Relaxed structures: I-42d CuAlTe2(110) on Pm-3m Ca3SnO(110)

2 cells of CuAlTe2(110) on 3 of Ca3SnO(110), with [1-10] along [1-11]; the film is strained by −1.5% and −2.1% in the plane and +1.5% along its normal. The learned potential PET-MAD placed the film on the substrate, for up to three pairs of terminations. DFT then relaxed up to 6 Å on each side of the interface, with the rest of the substrate held and the rest of the film rigid, and the same atoms of each slab alone.

The interface (18 Al, 63 Ca, 18 Cu, 21 O, 21 Sn and 36 Te atoms), relaxed in r2SCAN+rVV10:
177
Lattice="4.8088 6.8006 0 -9.6175 6.8006 0 0 0 56" pbc="T T F"
Ca -7.22 5.445 6.684
Ca -2.411 5.445 6.684
Ca 2.397 5.445 6.684
Ca -0.003 3.309 7.993
O -2.411 3.603 8.037
O 2.398 3.603 8.037
Ca -4.812 10.11 7.993
Ca -0.003 10.11 7.993
O -2.411 10.403 8.037
Sn -4.813 6.731 8.089
Sn -0.004 6.731 8.089
Sn -4.813 13.532 8.089
Ca -7.214 8.42 9.525
Ca -2.405 8.42 9.525
Ca 2.404 8.42 9.525
Ca -2.405 5.021 9.868
Ca 2.404 5.021 9.868
Ca -2.405 11.822 9.868
Ca -0.001 0.031 11.43
Sn -0.003 3.364 11.447
Ca -4.81 6.832 11.43
Ca -0.001 6.832 11.43
Sn -4.811 10.164 11.447
Sn -0.003 10.164 11.447
O -7.216 6.799 11.46
O -2.407 6.799 11.46
O 2.401 6.799 11.46
Ca -2.404 1.7 13.119
Ca -7.213 5.1 13.119
Ca -2.404 5.101 13.119
Ca 2.404 5.1 13.119
Ca -7.213 8.501 13.119
Ca -2.404 8.501 13.119
Sn 0 0 14.819
Ca -4.809 3.4 14.819
O -2.404 3.4 14.819
Ca 0 3.4 14.819
O 2.404 3.4 14.819
Sn -4.809 6.801 14.819
Sn 0 6.801 14.819
Ca -4.809 10.201 14.819
O -2.404 10.201 14.819
Ca -2.404 1.7 16.519
Ca -7.213 5.1 16.519
Ca -2.404 5.101 16.519
Ca 2.404 5.1 16.519
Ca -7.213 8.501 16.519
Ca -2.404 8.501 16.519
Ca 0 0 18.219
Sn -4.809 3.4 18.219
Sn 0 3.4 18.219
O -7.213 6.801 18.219
Ca -4.809 6.801 18.219
O -2.404 6.801 18.219
Ca 0 6.801 18.219
O 2.404 6.801 18.219
Sn -4.809 10.201 18.219
Ca -2.404 1.7 19.919
Ca -7.213 5.101 19.919
Ca -2.404 5.101 19.919
Ca 2.404 5.1 19.919
Ca -7.213 8.501 19.919
Ca -2.404 8.501 19.919
Sn 0 0 21.62
Ca -4.809 3.4 21.62
O -2.404 3.4 21.62
Ca 0 3.4 21.62
O 2.404 3.4 21.62
Sn -4.809 6.801 21.62
Sn 0 6.801 21.62
Ca -4.809 10.201 21.62
O -2.404 10.201 21.62
Ca -2.404 1.7 23.32
Ca -7.213 5.1 23.32
Ca -2.404 5.101 23.32
Ca 2.404 5.1 23.32
Ca -7.213 8.501 23.32
Ca -2.404 8.501 23.32
Sn -0.005 3.425 24.947
O -7.191 6.767 24.933
Ca 4.77 6.77 24.948
Ca -4.806 6.802 24.984
O 2.384 6.802 24.992
Ca 0.037 6.878 25.016
Sn -4.8 10.133 24.966
O -2.395 6.806 25.094
Sn -0.009 10.198 25.052
Ca -2.291 4.975 26.627
Ca -2.486 11.833 26.62
Ca 2.354 5.04 26.717
Ca -7.274 8.434 26.651
Ca -2.499 8.476 26.916
Ca -2.187 1.716 26.972
O -7.13 10.103 28.068
Sn -4.719 13.471 28.135
O -2.625 3.525 28.281
O -2.455 10.334 28.35
Ca -0.064 10.091 28.364
Sn -4.892 6.75 28.467
Ca -4.955 10.175 28.454
Sn 0.124 6.627 28.618
Ca 0.84 2.888 29.329
Ca -2.407 4.995 29.851
Ca -2.491 11.94 29.97
Ca 2.908 6.317 30.387
Al -5.092 7.735 30.982
Al 0.017 7.78 31.029
Te -4.76 3.61 31.529
Te -6.43 10.216 31.527
Te -8.964 7.359 31.834
Te -2.421 7.257 31.977
Cu -4.66 11.739 32.387
Cu -2.922 4.803 32.855
Te 1.543 7.097 33.499
Cu 1.968 4.576 33.566
Te -0.695 3.84 33.709
Al -0.811 1.191 33.842
Te -5.689 7.125 33.771
Cu -5.329 4.614 33.87
Te -3.027 10.65 33.993
Al -3.342 8.054 34.263
Cu 0.634 7.91 35.824
Te -6.799 10.56 35.899
Te -4.267 3.668 35.97
Al -1.831 4.599 35.967
Cu -6.744 8.008 35.987
Te -1.798 7.194 36.149
Te -9.179 7.266 36.054
Al -4.363 11.482 36.067
Cu -0.693 1.187 38.15
Te -5.517 7.197 38.118
Te 1.696 7.197 38.118
Cu -3.097 7.988 38.15
Te -0.758 3.729 38.188
Al -5.512 4.594 38.153
Al 1.701 4.594 38.153
Te -3.162 10.53 38.188
Te -4.314 3.798 40.347
Cu -1.895 4.588 40.312
Te -9.174 7.131 40.277
Te -1.96 7.131 40.277
Al -6.714 7.994 40.312
Al 0.499 7.994 40.312
Te -6.718 10.598 40.347
Cu -4.299 11.388 40.312
Te -0.709 3.797 42.438
Te -3.113 10.598 42.438
Al -0.704 1.193 42.473
Cu -5.502 4.588 42.47
Cu 1.711 4.588 42.47
Te -5.567 7.13 42.508
Te 1.647 7.13 42.508
Al -3.108 7.994 42.473
Te -4.389 3.749 44.597
Al -1.921 4.558 44.616
Cu -6.692 7.998 44.648
Cu 0.522 7.998 44.648
Te -6.794 10.549 44.597
Al -4.325 11.358 44.616
Te -9.116 7.169 44.68
Te -1.903 7.169 44.68
Te -5.409 7.266 46.742
Te 1.804 7.266 46.742
Te -0.742 3.679 46.763
Al -5.539 4.675 46.789
Al 1.675 4.675 46.789
Te -3.146 10.48 46.763
Cu -0.351 1.095 47.033
Cu -2.756 7.896 47.033
Al -7.365 8.177 48.194
Al -0.152 8.177 48.194
Cu -2.331 4.904 48.264
Cu -4.735 11.704 48.264
Te -4.511 3.8 48.998
Te -6.915 10.601 48.998
Te -9.302 7.12 49.377
Te -2.089 7.12 49.377

The strained slab of I-42d CuAlTe2(110) alone (18 Al, 18 Cu and 36 Te atoms), relaxed in r2SCAN+rVV10:
72
Lattice="4.8088 6.8006 0 -9.6175 6.8006 0 0 0 32" pbc="T T F"
Te -4.335 3.932 6.944
Te -6.739 10.732 6.944
Te -9.217 7.297 7.293
Te -2.003 7.297 7.293
Cu -2.312 4.886 8.02
Cu -4.716 11.687 8.02
Al -7.091 8.548 8.117
Al 0.122 8.548 8.117
Cu -5.309 4.324 9.272
Cu 1.904 4.324 9.272
Al -0.771 1.181 9.512
Te -0.648 3.798 9.532
Al -3.175 7.981 9.512
Te -3.052 10.598 9.532
Te -5.586 6.999 9.57
Te 1.627 6.999 9.57
Te -4.333 3.725 11.617
Te -6.738 10.526 11.617
Al -1.875 4.615 11.692
Te -9.139 7.218 11.715
Te -1.926 7.218 11.715
Cu -6.703 7.966 11.665
Cu 0.51 7.966 11.665
Al -4.279 11.416 11.691
Cu -0.688 1.183 13.836
Al -5.508 4.589 13.839
Al 1.705 4.589 13.839
Te -5.513 7.193 13.804
Te 1.7 7.193 13.804
Cu -3.093 7.983 13.836
Te -0.753 3.725 13.875
Te -3.158 10.526 13.875
Te -4.309 3.793 16.034
Cu -1.89 4.583 15.998
Te -9.169 7.127 15.963
Te -1.956 7.127 15.963
Al -6.71 7.989 15.999
Al 0.503 7.989 15.999
Te -6.714 10.594 16.034
Cu -4.294 11.384 15.998
Te -0.704 3.793 18.124
Te -3.108 10.593 18.124
Al -0.699 1.189 18.159
Cu -5.497 4.583 18.156
Cu 1.716 4.583 18.156
Te -5.562 7.125 18.195
Te 1.651 7.125 18.195
Al -3.103 7.989 18.159
Te -4.385 3.744 20.284
Al -1.916 4.553 20.302
Cu -6.687 7.993 20.335
Cu 0.526 7.993 20.335
Te -6.789 10.545 20.284
Al -4.321 11.354 20.302
Te -9.111 7.165 20.367
Te -1.898 7.165 20.367
Te -0.737 3.675 22.449
Te -5.405 7.262 22.428
Te 1.809 7.262 22.428
Te -3.142 10.476 22.449
Al -5.534 4.67 22.475
Al 1.679 4.67 22.475
Cu -0.347 1.091 22.72
Cu -2.751 7.892 22.72
Al -7.36 8.173 23.881
Al -0.147 8.173 23.881
Cu -2.326 4.899 23.951
Cu -4.73 11.7 23.951
Te -4.506 3.796 24.684
Te -6.91 10.597 24.684
Te -9.297 7.116 25.063
Te -2.084 7.116 25.063
